Relaxed structures from a DFT study of S on As's site at the Ga core of the 30° Shockley partial in GaAs (F-43m)

They can include metastable forms and reference structures, such as a clean host or a free molecule. Learned potentials proposed many of the starting structures, and made any amorphous part.

The defect in the perfect supercell (As287Ga288S, charge -1), relaxed in r2SCAN:
576
Lattice="20.8284 -19.6372 0 20.8284 19.6372 0 0 0 16.0337" pbc="T T T"
As 20.831 -17.183 0.001
Ga 23.146 -16.365 0.002
As 16.202 -13.91 -0.001
As 23.145 -13.911 0
Ga 18.516 -13.091 0
Ga 25.459 -13.094 0.001
As 11.573 -10.638 0
As 18.515 -10.638 -0.001
As 25.459 -10.639 -0.001
Ga 13.887 -9.819 0.001
Ga 20.829 -9.819 0
Ga 27.771 -9.823 0.002
As 13.887 -7.365 0
As 20.829 -7.365 -0.001
As 27.77 -7.368 0
Ga 30.081 -6.557 0.01
Ga 9.258 -6.547 0.001
Ga 16.201 -6.546 0.001
Ga 23.142 -6.546 0
As 9.258 -4.093 0.001
As 16.202 -4.092 0
As 37.016 -4.101 0.007
Ga 4.628 -3.273 0.002
Ga 11.572 -3.274 0.001
Ga 18.515 -3.273 0.001
Ga 25.455 -3.271 0
Ga 32.385 -3.262 0.03
As 4.629 -0.82 0.001
As 11.572 -0.82 0.001
As 18.515 -0.819 0.001
As 25.455 -0.818 -0.002
As 39.344 -0.818 0.002
Ga 0.005 0.001 0.003
Ga 6.943 -0.002 0.002
Ga 13.886 -0.002 0.001
Ga 20.828 0 0.001
Ga 27.765 0.004 0.001
Ga 34.723 0.008 0.01
As 6.943 2.453 0.001
As 13.886 2.453 0.001
As 20.829 2.454 0.001
As 27.77 2.456 -0.001
As 34.717 2.457 -0.001
Ga 9.257 3.27 0.002
Ga 16.198 3.272 0.002
Ga 23.142 3.273 0.002
Ga 30.083 3.274 0.001
Ga 37.032 3.275 0.001
As 9.257 5.726 0.001
As 16.199 5.728 0.002
As 23.144 5.727 0.002
As 30.087 5.727 -0.001
Ga 11.571 6.541 0.002
Ga 18.514 6.543 0.002
Ga 25.457 6.545 0.001
Ga 32.4 6.546 0
As 11.571 8.999 0.002
As 18.516 8.998 0.003
As 25.459 8.999 0.002
Ga 13.88 9.818 -0.001
Ga 20.83 9.817 0.003
Ga 27.773 9.817 0.002
As 13.891 12.288 0.006
As 20.83 12.271 0.003
As 27.773 12.271 0.001
Ga 16.213 13.082 0.003
Ga 23.145 13.091 0.003
As 23.141 15.545 0.002
Ga 18.513 16.369 -0.001
Ga 19.675 -16.363 2.006
As 19.673 -13.91 2.004
As 26.615 -13.912 2.005
Ga 15.045 -13.091 2.005
Ga 21.987 -13.091 2.005
As 15.045 -10.637 2.003
As 21.986 -10.638 2.003
As 28.928 -10.641 2.005
Ga 10.415 -9.819 2.005
Ga 17.359 -9.818 2.005
Ga 24.3 -9.82 2.004
As 10.415 -7.366 2.005
As 17.359 -7.364 2.003
As 24.3 -7.365 2.002
As 31.241 -7.371 2.009
Ga 33.551 -6.556 2.015
Ga 12.729 -6.547 2.005
Ga 19.673 -6.545 2.005
Ga 26.612 -6.547 2.006
As 5.785 -4.092 2.005
As 12.729 -4.093 2.005
As 19.674 -4.091 2.004
As 26.623 -4.093 1.996
As 33.571 -4.101 1.995
Ga 8.099 -3.274 2.006
Ga 15.043 -3.274 2.005
Ga 21.987 -3.272 2.005
Ga 28.937 -3.27 2.004
Ga 35.878 -3.264 2.015
As 1.159 -0.819 2.006
As 8.1 -0.82 2.005
As 15.043 -0.82 2.005
As 21.986 -0.819 2.004
As 28.929 -0.819 1.999
As 35.877 -0.815 2.008
Ga 3.474 -0.001 2.007
Ga 10.414 -0.002 2.006
Ga 17.356 0 2.005
Ga 24.299 0.001 2.006
Ga 31.242 -0.01 2.004
Ga 38.192 0.005 2.009
As 31.248 2.447 1.997
As 3.474 2.453 2.005
As 10.415 2.452 2.005
As 17.356 2.455 2.005
As 24.3 2.455 2.005
As 38.188 2.457 2.005
Ga 5.787 3.271 2.007
Ga 12.728 3.271 2.007
Ga 19.669 3.272 2.006
Ga 26.613 3.274 2.006
Ga 33.558 3.275 2.006
As 12.729 5.726 2.005
As 19.671 5.726 2.006
As 26.615 5.727 2.005
As 33.559 5.727 2.003
Ga 8.1 6.541 2.007
Ga 15.04 6.547 2.007
Ga 21.984 6.545 2.006
Ga 28.929 6.544 2.005
As 15.042 9.006 2.004
As 21.986 8.999 2.006
As 28.93 8.998 2.005
Ga 10.412 9.81 2.009
Ga 17.358 9.815 2.008
Ga 24.3 9.818 2.007
As 17.361 12.271 2.009
As 24.3 12.272 2.006
Ga 19.675 13.091 2.008
Ga 26.614 13.091 2.006
As 19.667 15.544 2.004
Ga 21.984 16.365 2.007
As 20.83 -17.182 4.009
Ga 23.145 -16.364 4.01
As 16.203 -13.909 4.008
As 23.144 -13.911 4.008
Ga 18.517 -13.09 4.009
Ga 25.457 -13.094 4.01
As 11.573 -10.638 4.008
As 18.517 -10.637 4.008
As 25.456 -10.639 4.008
Ga 13.886 -9.819 4.008
Ga 20.83 -9.818 4.009
Ga 27.769 -9.822 4.01
As 13.887 -7.365 4.008
As 20.831 -7.364 4.008
As 27.77 -7.367 4.008
Ga 9.257 -6.546 4.01
Ga 16.2 -6.546 4.008
Ga 23.144 -6.546 4.008
Ga 30.081 -6.549 4.013
As 9.257 -4.093 4.01
As 16.201 -4.092 4.008
As 23.15 -4.092 4.006
As 30.087 -4.095 4.006
As 37.03 -4.092 4.013
Ga 4.629 -3.274 4.011
Ga 11.571 -3.274 4.01
Ga 18.514 -3.272 4.009
Ga 25.463 -3.273 4.006
Ga 32.394 -3.269 4.008
As 4.63 -0.82 4.01
As 11.572 -0.82 4.009
As 18.514 -0.818 4.009
As 25.459 -0.82 4.007
As 32.404 -0.819 4.007
As 39.346 -0.818 4.011
Ga 0.004 0.002 4.011
Ga 6.944 -0.002 4.011
Ga 13.885 -0.001 4.01
Ga 20.827 0 4.009
Ga 27.771 0 4.008
Ga 34.716 0.006 4.013
As 6.944 2.452 4.01
As 13.886 2.453 4.009
As 20.827 2.454 4.009
As 27.773 2.453 4.007
As 34.717 2.457 4.008
Ga 9.258 3.269 4.011
Ga 16.199 3.273 4.011
Ga 23.14 3.273 4.01
Ga 30.088 3.267 4.006
Ga 37.031 3.276 4.011
As 9.258 5.724 4.01
As 16.2 5.729 4.009
As 23.142 5.727 4.009
As 30.088 5.721 4.006
Ga 11.571 6.541 4.011
Ga 18.514 6.544 4.011
Ga 25.456 6.546 4.01
Ga 32.4 6.545 4.008
As 11.572 8.996 4.011
As 18.516 8.999 4.011
As 25.457 8.999 4.01
Ga 13.884 9.815 4.012
Ga 20.83 9.818 4.013
Ga 27.771 9.818 4.01
As 13.887 12.271 4.013
As 20.83 12.272 4.011
As 27.772 12.272 4.009
Ga 16.2 13.091 4.012
Ga 23.145 13.091 4.012
As 23.142 15.545 4.01
Ga 18.516 16.367 4.012
Ga 19.675 -16.362 6.015
As 19.674 -13.909 6.013
As 26.614 -13.912 6.013
Ga 15.044 -13.09 6.013
Ga 21.988 -13.091 6.014
As 15.044 -10.637 6.012
As 21.987 -10.637 6.012
As 28.927 -10.641 6.013
Ga 10.415 -9.819 6.013
Ga 17.358 -9.818 6.013
Ga 24.3 -9.82 6.013
As 10.416 -7.365 6.012
As 17.358 -7.364 6.012
As 24.3 -7.365 6.012
As 31.242 -7.368 6.012
Ga 12.729 -6.546 6.014
Ga 19.671 -6.545 6.012
Ga 26.612 -6.547 6.013
Ga 33.553 -6.546 6.016
As 5.785 -4.093 6.015
As 12.73 -4.092 6.013
As 19.674 -4.091 6.011
As 26.617 -4.093 6.012
As 33.558 -4.092 6.016
Ga 8.1 -3.275 6.016
Ga 15.043 -3.273 6.014
Ga 21.988 -3.273 6.011
Ga 28.927 -3.271 6.013
Ga 35.87 -3.269 6.017
As 1.159 -0.819 6.014
As 8.101 -0.821 6.014
As 15.044 -0.819 6.013
As 21.986 -0.819 6.011
As 28.929 -0.819 6.011
As 35.875 -0.816 6.013
Ga 3.473 0 6.015
Ga 10.415 -0.003 6.015
Ga 17.356 0.001 6.015
Ga 24.299 0 6.012
Ga 31.24 0.001 6.012
Ga 38.189 0.004 6.015
As 3.472 2.453 6.013
As 10.415 2.452 6.014
As 17.357 2.456 6.015
As 24.3 2.454 6.011
As 31.245 2.453 6.012
As 38.189 2.457 6.013
Ga 5.786 3.271 6.014
Ga 12.728 3.27 6.015
Ga 19.671 3.273 6.015
Ga 26.613 3.273 6.012
Ga 33.557 3.276 6.013
As 12.729 5.724 6.014
As 19.672 5.727 6.015
As 26.615 5.726 6.011
As 33.558 5.728 6.012
Ga 8.099 6.542 6.014
Ga 15.042 6.544 6.015
Ga 21.985 6.546 6.016
Ga 28.929 6.543 6.013
As 15.042 8.999 6.015
As 21.987 9 6.015
As 28.93 8.997 6.011
Ga 10.411 9.814 6.015
Ga 17.356 9.817 6.015
Ga 24.3 9.818 6.016
As 17.357 12.272 6.015
As 24.301 12.272 6.015
Ga 19.672 13.092 6.015
Ga 26.616 13.09 6.015
As 19.671 15.546 6.015
Ga 21.986 16.364 6.015
As 20.831 -17.182 8.018
Ga 23.145 -16.365 8.019
As 16.201 -13.908 8.016
As 23.144 -13.911 8.017
Ga 18.515 -13.09 8.017
Ga 25.458 -13.094 8.018
As 11.573 -10.637 8.016
As 18.515 -10.637 8.016
As 25.457 -10.639 8.017
Ga 13.887 -9.818 8.018
Ga 20.828 -9.818 8.017
Ga 27.769 -9.822 8.017
As 13.888 -7.364 8.016
As 20.829 -7.365 8.015
As 27.77 -7.367 8.016
Ga 9.259 -6.547 8.018
Ga 16.201 -6.545 8.018
Ga 23.141 -6.546 8.016
Ga 30.08 -6.549 8.014
As 9.258 -4.093 8.018
As 16.203 -4.092 8.016
As 23.145 -4.092 8.015
As 30.086 -4.094 8.017
As 37.03 -4.092 8.017
Ga 4.626 -3.274 8.02
Ga 11.572 -3.274 8.018
Ga 18.516 -3.273 8.017
Ga 25.458 -3.272 8.018
Ga 32.392 -3.268 8.023
As 4.628 -0.82 8.018
As 11.572 -0.82 8.018
As 18.516 -0.819 8.017
As 25.457 -0.819 8.015
As 32.402 -0.818 8.017
As 39.346 -0.817 8.017
Ga 0.004 0.002 8.019
Ga 6.943 -0.002 8.019
Ga 13.886 -0.001 8.018
Ga 20.829 0 8.017
Ga 27.768 0.002 8.015
Ga 34.714 0.006 8.013
As 6.943 2.452 8.018
As 13.886 2.454 8.018
As 20.83 2.454 8.017
As 27.772 2.454 8.016
As 34.716 2.457 8.015
Ga 9.257 3.269 8.019
Ga 16.198 3.275 8.02
Ga 23.143 3.273 8.017
Ga 30.085 3.271 8.019
Ga 37.03 3.277 8.017
As 9.257 5.724 8.017
As 16.198 5.731 8.021
As 23.145 5.726 8.017
As 30.088 5.725 8.016
Ga 11.57 6.541 8.019
Ga 18.513 6.545 8.019
Ga 25.458 6.545 8.018
Ga 32.4 6.547 8.017
As 11.571 8.996 8.017
As 18.513 9 8.019
As 25.459 8.999 8.018
Ga 13.883 9.815 8.021
Ga 20.827 9.819 8.02
Ga 27.773 9.817 8.018
As 13.887 12.271 8.017
As 20.827 12.273 8.019
As 27.774 12.27 8.018
Ga 16.2 13.091 8.019
Ga 23.143 13.091 8.02
As 23.138 15.545 8.021
Ga 18.516 16.367 8.021
Ga 19.674 -16.363 10.022
As 19.672 -13.91 10.02
As 26.615 -13.912 10.022
Ga 15.044 -13.089 10.022
Ga 21.986 -13.092 10.022
As 15.045 -10.636 10.02
As 21.985 -10.638 10.02
As 28.927 -10.641 10.021
Ga 10.416 -9.819 10.022
Ga 17.359 -9.818 10.022
Ga 24.298 -9.82 10.021
As 10.416 -7.366 10.021
As 17.36 -7.364 10.02
As 24.299 -7.366 10.019
As 31.24 -7.37 10.016
Ga 33.548 -6.553 10.014
Ga 12.73 -6.547 10.022
Ga 19.673 -6.545 10.022
Ga 26.61 -6.547 10.019
As 5.785 -4.093 10.022
As 12.73 -4.093 10.021
As 19.674 -4.092 10.02
As 26.619 -4.093 10.023
As 33.567 -4.099 10.031
Ga 8.1 -3.274 10.023
Ga 15.044 -3.274 10.021
Ga 21.987 -3.273 10.021
Ga 28.932 -3.268 10.02
Ga 35.875 -3.263 10.015
As 1.158 -0.819 10.023
As 8.101 -0.82 10.022
As 15.044 -0.82 10.021
As 21.987 -0.819 10.02
As 28.928 -0.818 10.02
As 35.875 -0.814 10.015
Ga 3.473 -0.001 10.024
Ga 10.414 -0.002 10.023
Ga 17.357 0 10.021
Ga 24.298 0.001 10.02
Ga 31.239 -0.005 10.02
Ga 38.191 0.005 10.02
As 31.247 2.45 10.023
As 3.473 2.453 10.023
As 10.414 2.453 10.023
As 17.357 2.455 10.022
As 24.301 2.454 10.021
As 38.187 2.457 10.02
Ga 5.787 3.271 10.023
Ga 12.728 3.271 10.024
Ga 19.67 3.272 10.021
Ga 26.613 3.274 10.02
Ga 33.557 3.276 10.02
As 12.728 5.727 10.023
As 19.671 5.726 10.021
As 26.616 5.727 10.021
As 33.559 5.728 10.02
Ga 8.1 6.541 10.023
Ga 15.04 6.549 10.028
Ga 21.985 6.545 10.022
Ga 28.93 6.545 10.021
As 15.039 9.009 10.031
As 21.986 8.999 10.022
As 28.931 8.998 10.021
Ga 10.411 9.811 10.02
Ga 17.356 9.816 10.026
Ga 24.3 9.818 10.022
As 17.359 12.272 10.022
As 24.3 12.272 10.022
Ga 19.673 13.092 10.026
Ga 26.615 13.09 10.022
As 19.662 15.546 10.031
Ga 21.981 16.365 10.029
As 20.828 -17.184 12.026
Ga 23.143 -16.365 12.027
As 16.203 -13.909 12.024
As 23.142 -13.911 12.025
Ga 18.517 -13.09 12.026
Ga 25.456 -13.094 12.026
As 11.573 -10.638 12.025
As 18.517 -10.637 12.025
As 25.456 -10.639 12.024
Ga 13.887 -9.819 12.025
Ga 20.83 -9.819 12.026
Ga 27.769 -9.823 12.025
As 13.887 -7.365 12.025
As 20.831 -7.365 12.025
As 27.767 -7.368 12.023
Ga 30.078 -6.556 12.015
Ga 9.258 -6.547 12.027
Ga 16.201 -6.546 12.025
Ga 23.143 -6.546 12.025
As 9.258 -4.093 12.026
As 16.201 -4.092 12.025
As 23.145 -4.092 12.024
As 30.088 -4.102 12.037
As 37.008 -4.099 12.025
Ga 4.63 -3.274 12.028
Ga 11.572 -3.274 12.027
Ga 18.514 -3.273 12.025
Ga 25.456 -3.272 12.024
Ga 32.383 -3.261 12.006
As 4.63 -0.82 12.027
As 11.572 -0.82 12.026
As 18.514 -0.819 12.025
As 25.456 -0.819 12.024
As 32.411 -0.818 12.037
As 39.34 -0.818 12.026
Ga 0.002 0.001 12.028
Ga 6.944 -0.001 12.028
Ga 13.886 -0.002 12.027
Ga 20.827 0 12.025
Ga 27.765 0.004 12.022
Ga 34.721 0.01 12.015
As 6.944 2.453 12.027
As 13.886 2.453 12.026
As 20.828 2.454 12.025
As 27.771 2.456 12.024
As 34.717 2.459 12.024
Ga 9.258 3.271 12.028
Ga 16.2 3.272 12.028
Ga 23.141 3.273 12.025
Ga 30.084 3.274 12.024
Ga 37.032 3.276 12.026
As 9.258 5.726 12.027
As 16.201 5.727 12.028
As 23.143 5.727 12.025
As 30.088 5.726 12.024
Ga 11.571 6.542 12.028
Ga 18.515 6.543 12.028
Ga 25.456 6.546 12.025
Ga 32.401 6.546 12.025
As 11.57 9.001 12.027
As 18.517 8.998 12.027
As 25.458 8.999 12.026
Ga 13.878 9.823 12.039
Ga 20.831 9.817 12.029
Ga 27.772 9.818 12.026
As 13.886 12.293 12.024
As 20.832 12.271 12.027
As 27.772 12.272 12.025
Ga 16.209 13.084 12.03
Ga 23.146 13.091 12.028
As 23.143 15.545 12.028
Ga 18.507 16.369 12.039
Ga 19.672 -16.366 14.032
As 19.673 -13.912 14.029
As 26.616 -13.91 14.029
Ga 15.045 -13.091 14.029
Ga 21.987 -13.092 14.031
As 15.044 -10.638 14.029
As 21.988 -10.638 14.029
As 28.931 -10.633 14.029
Ga 10.415 -9.819 14.03
Ga 17.358 -9.819 14.03
Ga 24.301 -9.82 14.03
As 10.416 -7.365 14.03
As 17.358 -7.365 14.029
As 24.301 -7.365 14.028
As 31.237 -7.349 14.028
Ga 33.553 -6.569 14.038
Ga 12.729 -6.546 14.03
Ga 19.672 -6.546 14.029
Ga 26.613 -6.547 14.03
As 5.787 -4.093 14.032
As 12.73 -4.092 14.03
As 19.672 -4.092 14.028
As 26.613 -4.093 14.028
S 33.556 -4.09 14.035
Ga 8.101 -3.275 14.032
Ga 15.044 -3.274 14.031
Ga 21.985 -3.273 14.029
Ga 28.918 -3.264 14.027
Ga 35.893 -3.262 14.038
As 1.158 -0.819 14.031
As 8.101 -0.82 14.031
As 15.044 -0.819 14.03
As 21.985 -0.819 14.028
As 28.924 -0.815 14.027
As 35.855 -0.818 14.028
Ga 3.473 0 14.032
Ga 10.415 -0.002 14.031
Ga 17.357 0 14.031
Ga 24.297 0.001 14.029
Ga 31.231 0.007 14.027
Ga 38.188 -0.005 14.033
As 38.183 2.45 14.029
As 3.472 2.454 14.03
As 10.415 2.453 14.031
As 17.358 2.454 14.031
As 24.299 2.455 14.028
As 31.244 2.457 14.028
Ga 5.786 3.272 14.032
Ga 12.728 3.27 14.031
Ga 19.671 3.272 14.031
Ga 26.611 3.274 14.029
Ga 33.558 3.275 14.029
As 12.729 5.725 14.031
As 19.673 5.726 14.031
As 26.614 5.727 14.029
As 33.559 5.727 14.029
Ga 8.101 6.546 14.032
Ga 15.041 6.543 14.032
Ga 21.986 6.545 14.032
Ga 28.928 6.545 14.029
As 15.043 9.002 14.033
As 21.988 8.999 14.032
As 28.93 8.999 14.029
Ga 10.419 9.818 14.033
Ga 17.36 9.812 14.033
Ga 24.302 9.818 14.032
As 17.363 12.268 14.031
As 24.302 12.272 14.032
Ga 19.678 13.09 14.033
Ga 26.616 13.09 14.032
As 19.669 15.544 14.032
Ga 21.986 16.365 14.033
As 23.143 -4.092 16.032
As 30.093 -4.102 16.015
As 32.412 -0.822 16.015
